Relaxed structures from a DFT study of the reaction GeH4(g) → GeH3* + H* (dissociative adsorption) at the two atoms of one dimer (bare Si and bare Si) on clean Si0.25Ge0.75(001)-2×1, strained to the lattice of Si (−3.0%)

They can include metastable forms and reference structures, such as a clean host or a free molecule. Learned potentials proposed many of the starting structures, and made any amorphous part.

A slab (Ge84H36Si29), relaxed in r2SCAN+rVV10 with the first 64 atoms held:
149
Lattice="15.3748 0 0 0 15.3748 0 0 0 25" pbc="T T F"
H 1.922 0.773 6
H 5.766 0.773 6
H 9.609 0.773 6
H 13.453 0.773 6
H 1.922 3.07 6
H 5.766 3.07 6
H 9.609 3.07 6
H 13.453 3.07 6
H 1.922 4.617 6
H 9.609 4.617 6
H 13.453 4.617 6
H 5.766 4.654 6.033
H 1.922 6.914 6
H 5.766 6.877 6.033
H 9.609 6.914 6
H 13.453 6.914 6
H 1.922 8.461 6
H 5.766 8.461 6
H 9.609 8.461 6
H 13.453 8.498 6.033
H 13.453 10.72 6.033
H 1.922 10.758 6
H 5.766 10.758 6
H 9.609 10.758 6
H 1.922 12.342 6.033
H 5.766 12.342 6.033
H 9.609 12.305 6
H 13.453 12.305 6
H 1.922 14.564 6.033
H 5.766 14.564 6.033
H 9.609 14.601 6
H 13.453 14.601 6
Ge 1.922 1.922 7.026
Ge 5.766 1.922 7.026
Ge 9.609 1.922 7.026
Ge 13.453 1.922 7.026
Ge 1.922 5.766 7.026
Si 5.766 5.766 7.026
Ge 9.609 5.766 7.026
Ge 13.453 5.766 7.026
Ge 1.922 9.609 7.026
Ge 5.766 9.609 7.026
Ge 9.609 9.609 7.026
Si 13.453 9.609 7.026
Si 1.922 13.453 7.026
Si 5.766 13.453 7.026
Ge 9.609 13.453 7.026
Ge 13.453 13.453 7.026
Ge 0 1.922 8.456
Ge 3.844 1.922 8.456
Si 7.687 1.922 8.456
Ge 11.531 1.922 8.456
Ge 0 5.766 8.456
Si 3.844 5.766 8.456
Ge 7.687 5.766 8.456
Ge 11.531 5.766 8.456
Ge 0 9.609 8.456
Ge 3.844 9.609 8.456
Ge 7.687 9.609 8.456
Si 11.531 9.609 8.456
Ge 0 13.453 8.456
Ge 3.844 13.453 8.456
Si 7.687 13.453 8.456
Ge 11.531 13.453 8.456
Si 7.664 0.002 9.795
Si 11.557 11.507 9.815
Ge 3.866 0.001 9.908
Ge 11.609 0 9.913
Si 15.353 0.002 9.87
Ge 7.613 3.818 9.878
Ge 11.534 3.84 9.903
Ge 15.295 3.847 9.901
Ge 3.86 3.878 9.871
Ge 0.028 7.686 9.908
Ge 3.876 7.658 9.885
Ge 7.688 7.684 9.898
Ge 11.598 7.709 9.872
Ge 3.833 11.529 9.901
Si 15.356 11.53 9.864
Ge 7.65 11.559 9.878
Ge 1.893 3.868 11.238
Si 1.874 11.508 11.209
Ge 9.653 11.52 11.208
Ge 9.573 15.329 11.188
Si 1.89 15.362 11.188
Ge 9.561 3.819 11.255
Si 1.961 7.722 11.255
Ge 9.656 7.703 11.266
Ge 13.431 11.535 11.299
Ge 5.833 0.003 11.356
Si 13.522 0.024 11.36
Ge 13.407 3.813 11.44
Ge 5.73 3.858 11.426
Ge 5.79 7.683 11.398
Ge 13.494 7.68 11.397
Ge 5.744 11.547 11.402
Ge 1.908 1.884 12.595
Si 1.926 9.631 12.57
Si 9.626 9.63 12.61
Ge 1.929 13.444 12.579
Si 9.584 13.436 12.584
Ge 9.566 1.863 12.657
Ge 9.63 5.746 12.674
Ge 1.921 5.817 12.671
Si 13.444 1.867 12.824
Ge 13.44 9.636 12.835
Ge 13.45 13.476 12.79
Ge 5.731 1.911 12.881
Ge 5.798 5.789 12.922
Ge 13.485 5.762 12.909
Ge 5.784 9.611 12.87
Ge 5.788 13.475 12.889
Ge 0.107 9.683 14.149
Si 7.825 13.356 14.146
Ge 11.417 13.624 14.138
Si 3.716 1.788 14.167
Ge 11.478 1.785 14.193
Ge 0.022 2.026 14.19
Ge 3.732 9.526 14.171
Ge 11.426 9.483 14.203
Ge 7.835 9.738 14.182
Ge 0.059 13.278 14.207
Si 3.762 13.649 14.164
Ge 7.709 2.026 14.32
Si 0.081 5.619 14.252
Ge 7.812 5.689 14.301
Ge 3.791 5.924 14.303
Ge 11.49 5.945 14.297
Si 0.945 7.628 14.925
Ge 2.862 3.828 15.026
Ge 2.877 11.622 14.991
Ge 10.507 11.568 14.998
Ge 0.973 15.35 15.026
Si 8.681 15.363 14.957
Ge 10.602 3.854 15.073
Si 8.688 7.731 15.152
Si 8.212 11.597 15.709
Ge 3.352 0.024 15.815
Si 10.986 7.746 15.831
Ge 0.494 3.829 15.855
Ge 3.175 7.764 15.87
Ge 0.535 11.471 15.869
Ge 10.957 15.369 15.862
Ge 8.244 3.85 15.951
H 5.94 9.048 16.842
H 8.094 7.821 16.857
H 6.009 6.513 17.098
Ge 6.612 7.849 17.476
H 6.856 8.005 18.968

A slab (Ge84H36Si29), relaxed in r2SCAN+rVV10 with the first 64 atoms held:
149
Lattice="15.3748 0 0 0 15.3748 0 0 0 25" pbc="T T F"
H 1.922 0.773 6
H 5.766 0.773 6
H 9.609 0.773 6
H 13.453 0.773 6
H 1.922 3.07 6
H 5.766 3.07 6
H 9.609 3.07 6
H 13.453 3.07 6
H 1.922 4.617 6
H 9.609 4.617 6
H 13.453 4.617 6
H 5.766 4.654 6.033
H 1.922 6.914 6
H 5.766 6.877 6.033
H 9.609 6.914 6
H 13.453 6.914 6
H 1.922 8.461 6
H 5.766 8.461 6
H 9.609 8.461 6
H 13.453 8.498 6.033
H 13.453 10.72 6.033
H 1.922 10.758 6
H 5.766 10.758 6
H 9.609 10.758 6
H 1.922 12.342 6.033
H 5.766 12.342 6.033
H 9.609 12.305 6
H 13.453 12.305 6
H 1.922 14.564 6.033
H 5.766 14.564 6.033
H 9.609 14.601 6
H 13.453 14.601 6
Ge 1.922 1.922 7.026
Ge 5.766 1.922 7.026
Ge 9.609 1.922 7.026
Ge 13.453 1.922 7.026
Ge 1.922 5.766 7.026
Si 5.766 5.766 7.026
Ge 9.609 5.766 7.026
Ge 13.453 5.766 7.026
Ge 1.922 9.609 7.026
Ge 5.766 9.609 7.026
Ge 9.609 9.609 7.026
Si 13.453 9.609 7.026
Si 1.922 13.453 7.026
Si 5.766 13.453 7.026
Ge 9.609 13.453 7.026
Ge 13.453 13.453 7.026
Ge 0 1.922 8.456
Ge 3.844 1.922 8.456
Si 7.687 1.922 8.456
Ge 11.531 1.922 8.456
Ge 0 5.766 8.456
Si 3.844 5.766 8.456
Ge 7.687 5.766 8.456
Ge 11.531 5.766 8.456
Ge 0 9.609 8.456
Ge 3.844 9.609 8.456
Ge 7.687 9.609 8.456
Si 11.531 9.609 8.456
Ge 0 13.453 8.456
Ge 3.844 13.453 8.456
Si 7.687 13.453 8.456
Ge 11.531 13.453 8.456
Si 7.663 0.002 9.794
Si 11.557 11.506 9.817
Ge 3.865 0 9.908
Ge 11.609 0 9.912
Si 15.352 0.002 9.868
Ge 7.615 3.818 9.878
Ge 11.537 3.841 9.905
Ge 15.294 3.847 9.902
Ge 3.859 3.878 9.87
Ge 0.027 7.685 9.908
Ge 3.876 7.658 9.885
Ge 7.689 7.684 9.899
Ge 11.598 7.709 9.873
Ge 3.831 11.53 9.9
Si 15.353 11.529 9.864
Ge 7.651 11.559 9.878
Ge 1.893 3.868 11.238
Si 1.872 11.508 11.207
Ge 9.652 11.517 11.212
Ge 9.573 15.326 11.185
Si 1.888 15.362 11.186
Ge 9.562 3.818 11.256
Si 1.961 7.721 11.254
Ge 9.656 7.701 11.269
Ge 13.43 11.53 11.304
Ge 5.832 0.002 11.355
Si 13.522 0.025 11.359
Ge 13.409 3.818 11.447
Ge 5.73 3.857 11.421
Ge 5.791 7.685 11.397
Ge 13.494 7.679 11.399
Ge 5.744 11.554 11.397
Ge 1.907 1.884 12.592
Si 1.925 9.631 12.566
Si 9.627 9.626 12.617
Ge 1.925 13.444 12.577
Si 9.583 13.435 12.584
Ge 9.569 1.859 12.654
Ge 9.632 5.743 12.678
Ge 1.924 5.816 12.671
Si 13.445 1.866 12.824
Ge 13.444 9.629 12.844
Ge 13.45 13.477 12.788
Ge 5.729 1.912 12.878
Ge 5.799 5.786 12.916
Ge 13.49 5.768 12.92
Ge 5.781 9.619 12.862
Ge 5.787 13.477 12.892
Si 7.827 13.355 14.148
Ge 11.418 13.625 14.136
Si 3.715 1.795 14.163
Ge 11.48 1.781 14.191
Ge 0.023 2.028 14.189
Ge 3.732 9.539 14.162
Ge 11.426 9.478 14.212
Ge 0.116 9.674 14.157
Ge 7.824 9.751 14.181
Ge 0.056 13.278 14.208
Si 3.756 13.656 14.161
Ge 7.709 2.021 14.312
Si 0.093 5.63 14.261
Ge 7.807 5.684 14.299
Ge 3.798 5.931 14.3
Ge 11.49 5.948 14.305
Si 0.981 7.631 14.946
Ge 2.864 3.837 15.024
Ge 2.871 11.63 14.991
Ge 10.514 11.568 14.998
Ge 0.971 15.35 15.026
Si 8.683 15.362 14.956
Ge 10.606 3.851 15.068
Si 8.666 7.735 15.137
Si 8.22 11.598 15.712
Ge 3.35 0.03 15.811
Si 10.954 7.744 15.835
Ge 0.498 3.83 15.855
Ge 8.249 3.839 15.943
Ge 3.227 7.777 15.877
Ge 0.529 11.472 15.87
Ge 10.958 15.367 15.863
H 7.824 8.014 16.726
H 5.978 6.476 17.323
Ge 7.112 7.268 17.941
H 8.183 6.409 18.581
H 6.644 8.409 18.824

A slab (Ge84H36Si29), relaxed in r2SCAN+rVV10 with the first 64 atoms held:
149
Lattice="15.3748 0 0 0 15.3748 0 0 0 25" pbc="T T F"
H 1.922 0.773 6
H 5.766 0.773 6
H 9.609 0.773 6
H 13.453 0.773 6
H 1.922 3.07 6
H 5.766 3.07 6
H 9.609 3.07 6
H 13.453 3.07 6
H 1.922 4.617 6
H 9.609 4.617 6
H 13.453 4.617 6
H 5.766 4.654 6.033
H 1.922 6.914 6
H 5.766 6.877 6.033
H 9.609 6.914 6
H 13.453 6.914 6
H 1.922 8.461 6
H 5.766 8.461 6
H 9.609 8.461 6
H 13.453 8.498 6.033
H 13.453 10.72 6.033
H 1.922 10.758 6
H 5.766 10.758 6
H 9.609 10.758 6
H 1.922 12.342 6.033
H 5.766 12.342 6.033
H 9.609 12.305 6
H 13.453 12.305 6
H 1.922 14.564 6.033
H 5.766 14.564 6.033
H 9.609 14.601 6
H 13.453 14.601 6
Ge 1.922 1.922 7.026
Ge 5.766 1.922 7.026
Ge 9.609 1.922 7.026
Ge 13.453 1.922 7.026
Ge 1.922 5.766 7.026
Si 5.766 5.766 7.026
Ge 9.609 5.766 7.026
Ge 13.453 5.766 7.026
Ge 1.922 9.609 7.026
Ge 5.766 9.609 7.026
Ge 9.609 9.609 7.026
Si 13.453 9.609 7.026
Si 1.922 13.453 7.026
Si 5.766 13.453 7.026
Ge 9.609 13.453 7.026
Ge 13.453 13.453 7.026
Ge 0 1.922 8.456
Ge 3.844 1.922 8.456
Si 7.687 1.922 8.456
Ge 11.531 1.922 8.456
Ge 0 5.766 8.456
Si 3.844 5.766 8.456
Ge 7.687 5.766 8.456
Ge 11.531 5.766 8.456
Ge 0 9.609 8.456
Ge 3.844 9.609 8.456
Ge 7.687 9.609 8.456
Si 11.531 9.609 8.456
Ge 0 13.453 8.456
Ge 3.844 13.453 8.456
Si 7.687 13.453 8.456
Ge 11.531 13.453 8.456
Si 7.663 0.002 9.794
Si 11.555 11.505 9.817
Ge 3.866 0.001 9.908
Ge 11.611 0.001 9.911
Si 15.354 0.003 9.868
Ge 7.61 3.817 9.875
Ge 11.535 3.84 9.904
Ge 15.294 3.847 9.901
Ge 3.857 3.877 9.869
Ge 0.029 7.686 9.909
Ge 3.878 7.659 9.886
Ge 7.689 7.684 9.901
Ge 11.597 7.71 9.875
Ge 3.831 11.529 9.901
Si 15.355 11.529 9.864
Ge 7.648 11.56 9.878
Ge 9.557 3.816 11.249
Ge 1.892 3.866 11.237
Si 1.873 11.506 11.208
Ge 9.647 11.516 11.21
Ge 9.575 15.329 11.182
Si 1.889 15.362 11.187
Si 1.962 7.722 11.256
Ge 9.655 7.708 11.276
Ge 13.43 11.531 11.301
Ge 5.832 0.001 11.356
Si 13.524 0.026 11.358
Ge 13.409 3.815 11.443
Ge 5.727 3.854 11.42
Ge 5.793 7.688 11.401
Ge 13.494 7.679 11.4
Ge 5.743 11.551 11.401
Ge 1.909 1.883 12.594
Si 1.931 9.63 12.572
Si 9.618 9.632 12.632
Ge 1.927 13.442 12.576
Si 9.588 13.437 12.577
Ge 9.566 1.862 12.654
Ge 9.634 5.741 12.676
Ge 1.929 5.814 12.667
Si 13.448 1.867 12.824
Ge 13.453 9.631 12.842
Ge 13.457 13.477 12.784
Ge 5.73 1.91 12.88
Ge 5.795 5.784 12.913
Ge 13.498 5.764 12.916
Ge 5.782 9.619 12.873
Ge 5.788 13.476 12.893
Si 7.834 13.362 14.139
Ge 11.424 13.631 14.126
Si 3.716 1.788 14.167
Ge 11.48 1.783 14.187
Ge 0.025 2.028 14.191
Ge 3.734 9.526 14.177
Ge 11.434 9.496 14.209
Ge 0.119 9.676 14.158
Ge 7.809 9.764 14.223
Ge 0.06 13.277 14.207
Si 3.757 13.648 14.161
Ge 7.708 2.029 14.317
Si 0.097 5.623 14.254
Ge 7.792 5.674 14.31
Ge 3.796 5.923 14.302
Ge 11.498 5.928 14.3
Si 0.974 7.626 14.937
Si 8.687 15.369 14.948
Ge 2.865 3.829 15.026
Si 8.725 7.724 15.002
Ge 2.875 11.62 14.997
Ge 10.524 11.581 15.004
Ge 0.972 15.35 15.026
Ge 10.601 3.844 15.081
Si 8.235 11.628 15.729
Ge 3.351 0.022 15.814
Si 10.932 7.741 15.793
Ge 0.499 3.83 15.857
Ge 3.214 7.76 15.884
Ge 0.529 11.473 15.873
Ge 10.96 15.368 15.859
Ge 8.237 3.844 15.964
H 6.52 7.236 16.977
H 5.765 9.601 17.045
Ge 6.469 8.504 17.829
H 7.895 8.946 18.135
H 5.721 8.206 19.119

A slab (Ge84H36Si29), relaxed in r2SCAN+rVV10 with the first 64 atoms held:
149
Lattice="15.3748 0 0 0 15.3748 0 0 0 25" pbc="T T F"
H 1.922 0.773 6
H 5.766 0.773 6
H 9.609 0.773 6
H 13.453 0.773 6
H 1.922 3.07 6
H 5.766 3.07 6
H 9.609 3.07 6
H 13.453 3.07 6
H 1.922 4.617 6
H 9.609 4.617 6
H 13.453 4.617 6
H 5.766 4.654 6.033
H 1.922 6.914 6
H 5.766 6.877 6.033
H 9.609 6.914 6
H 13.453 6.914 6
H 1.922 8.461 6
H 5.766 8.461 6
H 9.609 8.461 6
H 13.453 8.498 6.033
H 13.453 10.72 6.033
H 1.922 10.758 6
H 5.766 10.758 6
H 9.609 10.758 6
H 1.922 12.342 6.033
H 5.766 12.342 6.033
H 9.609 12.305 6
H 13.453 12.305 6
H 1.922 14.564 6.033
H 5.766 14.564 6.033
H 9.609 14.601 6
H 13.453 14.601 6
Ge 1.922 1.922 7.026
Ge 5.766 1.922 7.026
Ge 9.609 1.922 7.026
Ge 13.453 1.922 7.026
Ge 1.922 5.766 7.026
Si 5.766 5.766 7.026
Ge 9.609 5.766 7.026
Ge 13.453 5.766 7.026
Ge 1.922 9.609 7.026
Ge 5.766 9.609 7.026
Ge 9.609 9.609 7.026
Si 13.453 9.609 7.026
Si 1.922 13.453 7.026
Si 5.766 13.453 7.026
Ge 9.609 13.453 7.026
Ge 13.453 13.453 7.026
Ge 0 1.922 8.456
Ge 3.844 1.922 8.456
Si 7.687 1.922 8.456
Ge 11.531 1.922 8.456
Ge 0 5.766 8.456
Si 3.844 5.766 8.456
Ge 7.687 5.766 8.456
Ge 11.531 5.766 8.456
Ge 0 9.609 8.456
Ge 3.844 9.609 8.456
Ge 7.687 9.609 8.456
Si 11.531 9.609 8.456
Ge 0 13.453 8.456
Ge 3.844 13.453 8.456
Si 7.687 13.453 8.456
Ge 11.531 13.453 8.456
Si 7.665 0.002 9.798
Si 11.553 11.506 9.82
Ge 3.865 0.001 9.908
Ge 11.608 0.001 9.914
Si 15.351 0.003 9.871
Ge 7.622 3.816 9.88
Ge 11.541 3.842 9.903
Ge 15.307 3.844 9.897
Ge 3.868 3.877 9.87
Ge 0.029 7.686 9.907
Ge 3.873 7.659 9.887
Ge 7.671 7.684 9.894
Ge 11.588 7.71 9.869
Ge 3.835 11.529 9.902
Si 15.36 11.53 9.86
Ge 7.65 11.56 9.879
Ge 1.903 3.864 11.236
Si 1.875 11.502 11.209
Ge 9.646 11.524 11.218
Ge 9.576 15.336 11.195
Si 1.888 15.361 11.188
Ge 9.571 3.832 11.258
Si 1.958 7.722 11.258
Ge 9.639 7.709 11.253
Ge 13.437 11.541 11.293
Ge 5.831 0 11.358
Si 13.519 0.026 11.363
Ge 13.421 3.81 11.433
Ge 5.738 3.857 11.425
Ge 5.783 7.681 11.408
Ge 13.487 7.681 11.386
Ge 5.746 11.544 11.404
Ge 1.91 1.883 12.598
Si 1.924 9.63 12.579
Si 9.583 9.623 12.604
Ge 1.927 13.44 12.571
Si 9.582 13.443 12.593
Ge 9.571 1.877 12.659
Ge 1.921 5.81 12.662
Ge 9.588 5.764 12.663
Si 13.447 1.871 12.828
Ge 13.473 9.638 12.819
Ge 13.453 13.477 12.791
Ge 5.729 1.908 12.882
Ge 5.806 5.778 12.927
Ge 13.517 5.764 12.891
Ge 5.79 9.615 12.879
Ge 5.785 13.471 12.891
Ge 11.428 9.574 14.13
Ge 11.421 13.625 14.146
Si 3.717 1.779 14.175
Ge 11.484 1.771 14.204
Ge 0.022 2.045 14.196
Ge 11.489 5.831 14.222
Ge 3.736 9.515 14.174
Ge 0.115 9.691 14.175
Ge 7.831 9.695 14.211
Ge 0.064 13.292 14.204
Si 7.822 13.355 14.156
Si 3.752 13.634 14.158
Ge 7.713 2.014 14.314
Si 0.101 5.648 14.254
Ge 7.814 5.714 14.314
Ge 3.789 5.913 14.29
Ge 2.859 3.821 15.029
Si 0.985 7.647 14.957
Ge 2.873 11.606 15
Ge 10.464 11.598 15.022
Ge 0.974 15.366 15.027
Si 8.686 15.354 14.966
Ge 10.549 3.804 15.1
Si 8.394 7.732 15.457
Si 10.787 7.724 15.472
Si 8.178 11.585 15.711
Ge 3.354 0.008 15.815
Ge 0.489 3.849 15.859
Ge 3.235 7.752 15.888
Ge 0.525 11.493 15.879
Ge 10.963 15.361 15.871
Ge 8.196 3.849 15.953
H 7.881 7.78 16.858
H 13.481 7.793 17.149
Ge 11.993 7.825 17.51
H 11.706 9.123 18.26
H 11.69 6.637 18.418

A slab (Ge84H36Si29), relaxed in r2SCAN+rVV10 with the first 64 atoms held:
149
Lattice="15.3748 0 0 0 15.3748 0 0 0 25" pbc="T T F"
H 1.922 0.773 6
H 5.766 0.773 6
H 9.609 0.773 6
H 13.453 0.773 6
H 1.922 3.07 6
H 5.766 3.07 6
H 9.609 3.07 6
H 13.453 3.07 6
H 1.922 4.617 6
H 9.609 4.617 6
H 13.453 4.617 6
H 5.766 4.654 6.033
H 1.922 6.914 6
H 5.766 6.877 6.033
H 9.609 6.914 6
H 13.453 6.914 6
H 1.922 8.461 6
H 5.766 8.461 6
H 9.609 8.461 6
H 13.453 8.498 6.033
H 13.453 10.72 6.033
H 1.922 10.758 6
H 5.766 10.758 6
H 9.609 10.758 6
H 1.922 12.342 6.033
H 5.766 12.342 6.033
H 9.609 12.305 6
H 13.453 12.305 6
H 1.922 14.564 6.033
H 5.766 14.564 6.033
H 9.609 14.601 6
H 13.453 14.601 6
Ge 1.922 1.922 7.026
Ge 5.766 1.922 7.026
Ge 9.609 1.922 7.026
Ge 13.453 1.922 7.026
Ge 1.922 5.766 7.026
Si 5.766 5.766 7.026
Ge 9.609 5.766 7.026
Ge 13.453 5.766 7.026
Ge 1.922 9.609 7.026
Ge 5.766 9.609 7.026
Ge 9.609 9.609 7.026
Si 13.453 9.609 7.026
Si 1.922 13.453 7.026
Si 5.766 13.453 7.026
Ge 9.609 13.453 7.026
Ge 13.453 13.453 7.026
Ge 0 1.922 8.456
Ge 3.844 1.922 8.456
Si 7.687 1.922 8.456
Ge 11.531 1.922 8.456
Ge 0 5.766 8.456
Si 3.844 5.766 8.456
Ge 7.687 5.766 8.456
Ge 11.531 5.766 8.456
Ge 0 9.609 8.456
Ge 3.844 9.609 8.456
Ge 7.687 9.609 8.456
Si 11.531 9.609 8.456
Ge 0 13.453 8.456
Ge 3.844 13.453 8.456
Si 7.687 13.453 8.456
Ge 11.531 13.453 8.456
Si 7.666 0.002 9.797
Si 11.555 11.507 9.818
Ge 3.866 0.001 9.908
Ge 11.61 0.001 9.913
Si 15.351 0.003 9.871
Ge 7.621 3.817 9.881
Ge 11.537 3.841 9.904
Ge 15.301 3.844 9.898
Ge 3.863 3.877 9.87
Ge 0.027 7.686 9.909
Ge 3.874 7.658 9.886
Ge 7.674 7.684 9.894
Ge 11.589 7.709 9.869
Ge 3.834 11.529 9.901
Si 15.358 11.53 9.861
Ge 7.653 11.559 9.88
Ge 1.897 3.864 11.236
Si 1.875 11.505 11.207
Ge 9.652 11.52 11.218
Ge 9.578 15.332 11.192
Si 1.888 15.362 11.187
Ge 9.568 3.831 11.264
Si 1.959 7.722 11.257
Ge 9.642 7.706 11.254
Ge 13.434 11.539 11.295
Ge 5.832 0.001 11.356
Si 13.519 0.025 11.365
Ge 13.415 3.809 11.436
Ge 5.733 3.857 11.422
Ge 5.784 7.682 11.404
Ge 13.485 7.68 11.391
Ge 5.745 11.547 11.4
Ge 1.907 1.882 12.597
Si 1.928 9.631 12.574
Si 9.596 9.62 12.605
Ge 1.925 13.442 12.573
Si 9.582 13.439 12.591
Ge 9.568 1.87 12.66
Ge 1.921 5.811 12.665
Ge 9.589 5.766 12.67
Si 13.444 1.87 12.83
Ge 13.466 9.637 12.825
Ge 13.45 13.475 12.793
Ge 5.725 1.909 12.879
Ge 5.801 5.779 12.923
Ge 13.507 5.761 12.898
Ge 5.789 9.618 12.871
Ge 5.782 13.474 12.889
Si 7.82 13.358 14.149
Ge 11.418 13.628 14.148
Si 3.714 1.785 14.171
Ge 11.481 1.768 14.205
Ge 0.021 2.036 14.195
Ge 11.485 5.831 14.246
Ge 3.74 9.523 14.171
Ge 11.428 9.576 14.154
Ge 0.118 9.683 14.166
Ge 7.832 9.699 14.191
Ge 0.061 13.285 14.205
Si 3.752 13.645 14.159
Ge 7.705 2.017 14.314
Si 0.094 5.633 14.257
Ge 7.806 5.722 14.31
Ge 3.791 5.92 14.294
Si 0.983 7.635 14.942
Ge 2.861 3.828 15.028
Ge 2.876 11.614 14.996
Ge 10.454 11.605 15.02
Ge 0.971 15.358 15.029
Si 8.68 15.359 14.965
Ge 10.535 3.798 15.094
Si 8.361 7.743 15.463
Si 10.748 7.724 15.476
Si 8.167 11.585 15.702
Ge 3.35 0.018 15.815
Ge 0.494 3.838 15.859
Ge 8.184 3.853 15.948
Ge 3.227 7.76 15.884
Ge 0.529 11.484 15.874
Ge 10.956 15.361 15.874
H 11.349 7.771 16.84
H 6.08 8.514 17.589
Ge 7.474 7.895 17.663
H 7.358 6.509 18.292
H 8.353 8.765 18.555

A slab (Ge84H36Si29), relaxed in r2SCAN+rVV10 with the first 64 atoms held:
149
Lattice="15.3748 0 0 0 15.3748 0 0 0 25" pbc="T T F"
H 1.922 0.773 6
H 5.766 0.773 6
H 9.609 0.773 6
H 13.453 0.773 6
H 1.922 3.07 6
H 5.766 3.07 6
H 9.609 3.07 6
H 13.453 3.07 6
H 1.922 4.617 6
H 9.609 4.617 6
H 13.453 4.617 6
H 5.766 4.654 6.033
H 1.922 6.914 6
H 5.766 6.877 6.033
H 9.609 6.914 6
H 13.453 6.914 6
H 1.922 8.461 6
H 5.766 8.461 6
H 9.609 8.461 6
H 13.453 8.498 6.033
H 13.453 10.72 6.033
H 1.922 10.758 6
H 5.766 10.758 6
H 9.609 10.758 6
H 1.922 12.342 6.033
H 5.766 12.342 6.033
H 9.609 12.305 6
H 13.453 12.305 6
H 1.922 14.564 6.033
H 5.766 14.564 6.033
H 9.609 14.601 6
H 13.453 14.601 6
Ge 1.922 1.922 7.026
Ge 5.766 1.922 7.026
Ge 9.609 1.922 7.026
Ge 13.453 1.922 7.026
Ge 1.922 5.766 7.026
Si 5.766 5.766 7.026
Ge 9.609 5.766 7.026
Ge 13.453 5.766 7.026
Ge 1.922 9.609 7.026
Ge 5.766 9.609 7.026
Ge 9.609 9.609 7.026
Si 13.453 9.609 7.026
Si 1.922 13.453 7.026
Si 5.766 13.453 7.026
Ge 9.609 13.453 7.026
Ge 13.453 13.453 7.026
Ge 0 1.922 8.456
Ge 3.844 1.922 8.456
Si 7.687 1.922 8.456
Ge 11.531 1.922 8.456
Ge 0 5.766 8.456
Si 3.844 5.766 8.456
Ge 7.687 5.766 8.456
Ge 11.531 5.766 8.456
Ge 0 9.609 8.456
Ge 3.844 9.609 8.456
Ge 7.687 9.609 8.456
Si 11.531 9.609 8.456
Ge 0 13.453 8.456
Ge 3.844 13.453 8.456
Si 7.687 13.453 8.456
Ge 11.531 13.453 8.456
Si 7.666 0.002 9.797
Si 11.552 11.505 9.819
Ge 3.866 0.001 9.908
Ge 11.61 0.001 9.913
Si 15.351 0.003 9.871
Ge 7.622 3.817 9.88
Ge 11.54 3.84 9.902
Ge 15.303 3.845 9.899
Ge 3.863 3.877 9.869
Ge 0.027 7.686 9.909
Ge 3.874 7.658 9.886
Ge 7.674 7.684 9.894
Ge 11.589 7.71 9.869
Ge 3.833 11.529 9.901
Si 15.357 11.53 9.861
Ge 7.652 11.559 9.88
Ge 1.898 3.866 11.238
Si 1.873 11.507 11.206
Ge 9.648 11.514 11.222
Ge 9.578 15.331 11.191
Si 1.889 15.363 11.187
Ge 9.572 3.825 11.26
Si 1.959 7.721 11.257
Ge 9.642 7.707 11.254
Ge 13.433 11.54 11.294
Ge 5.832 0 11.356
Si 13.519 0.027 11.365
Ge 13.417 3.81 11.437
Ge 5.733 3.857 11.421
Ge 5.784 7.684 11.404
Ge 13.485 7.679 11.391
Ge 5.745 11.547 11.401
Ge 1.907 1.883 12.597
Si 1.924 9.632 12.57
Si 9.587 9.615 12.615
Ge 1.925 13.443 12.574
Si 9.583 13.437 12.589
Ge 9.567 1.867 12.662
Ge 1.926 5.813 12.668
Ge 9.599 5.761 12.66
Si 13.445 1.871 12.831
Ge 13.465 9.636 12.824
Ge 13.45 13.476 12.792
Ge 5.725 1.909 12.877
Ge 5.802 5.779 12.919
Ge 13.51 5.762 12.9
Ge 5.788 9.619 12.873
Ge 5.782 13.473 12.891
Si 7.822 13.359 14.148
Ge 11.419 13.632 14.146
Si 3.714 1.787 14.169
Ge 11.48 1.771 14.206
Ge 0.023 2.036 14.195
Ge 11.487 5.832 14.247
Ge 3.734 9.528 14.165
Ge 11.428 9.577 14.155
Ge 0.116 9.683 14.164
Ge 7.823 9.697 14.209
Ge 0.06 13.285 14.205
Si 3.753 13.647 14.161
Ge 7.703 2.017 14.316
Si 0.098 5.634 14.261
Ge 7.815 5.719 14.292
Ge 3.798 5.925 14.298
Si 0.986 7.636 14.943
Ge 2.868 3.832 15.028
Ge 2.869 11.617 14.993
Ge 10.458 11.608 15.017
Ge 0.971 15.358 15.028
Si 8.68 15.36 14.964
Ge 10.533 3.801 15.096
Si 8.359 7.728 15.463
Si 10.747 7.726 15.476
Si 8.175 11.592 15.705
Ge 3.35 0.021 15.814
Ge 0.5 3.837 15.86
Ge 8.177 3.86 15.943
Ge 3.231 7.766 15.883
Ge 0.524 11.483 15.874
Ge 10.957 15.363 15.874
H 11.345 7.771 16.84
H 6.103 7.054 17.656
Ge 7.493 7.688 17.677
H 7.38 9.097 18.249
H 8.392 6.86 18.59
